Crystal record: Ag6TeS6 (R-3m)

Ag6TeS6 was derived from Ag6TeO6 (R-3; itself a constructed crystal) by replacing O by S.

Method
The geometry is from r2SCAN (our DFT code, 500 eV cutoff) under symmetry constraints. Values from the hybrid HSE06 (our DFT code) and PBEsol (our DFT code) follow a separate relaxation.

Computing times, on virtual CPUs of a shared AMD EPYC server
Method | k-points | One run
r2SCAN (our DFT code) | 5×5×5 | 49 s on 1 CPU
PBEsol (our DFT code) | 5×5×5 | 31 s on 1 CPU
r2SCAN (our DFT code, second run) | 5×5×5 | 37 s on 1 CPU
TASK (VASP) | 5×5×5 | not given
HISS (our DFT code) | 5×5×5 | 62 s on 8 CPUs
HSE06 (our DFT code) | 5×5×5 | 60 s on 8 CPUs
One run is the wall time to compute the 13-atom cell from scratch, at fixed geometry with those k-points, plus any analysis of its bands, orbitals and charges, which differs between methods.

The formation energy's elemental references include the S8 molecule. HSE06 tends to make a metal's bands too wide and its moments too large, so a GGA is often nearer to measurement. The density of states is a broadened average over interpolated bands, and can be 20% or more from the value at the Fermi level itself.

Structure
The crystal is trigonal (R-3m). Its primitive cell in extended XYZ format, in Å:
13
Lattice="5.7844 3.3396 2.3741 -5.7844 3.3396 2.3741 0 -6.6792 2.3741" pbc="T T T"
S -1.758 1.015 5.602
S 1.758 -1.015 1.521
S 1.758 1.015 5.602
S -1.758 -1.015 1.521
S 0 -2.03 5.602
S 0 2.03 1.521
Ag -2.242 1.294 2.578
Ag 2.242 -1.294 4.544
Ag 2.242 1.294 2.578
Ag -2.242 -1.294 4.544
Ag 0 -2.589 2.578
Ag 0 2.589 4.544
Te 0 0 0

Properties
Method | Formation energy (eV/atom) | Volume per atom (Å³) | Bulk modulus (GPa) | Density of states within 0.4 eV of E_F (states/eV per atom)
r2SCAN | −0.036 | 21.17 | n/a | 0.34
HSE06 | −0.009 | 21.37 | n/a | 0.18
PBEsol | 0.018 | 20.23 | 71 | 0.38

It has no band gap in r2SCAN, and the states at the Fermi level are mainly S p and Ag d. It has none in HISS or HSE06 either. The machine-learned potential SevenNet-0 disagrees on the bulk modulus, giving 50 GPa.

Stability
At 0 K, r2SCAN finds a vibration that is very soft or unstable, though HSE06 finds no imaginary vibration at the zone centre.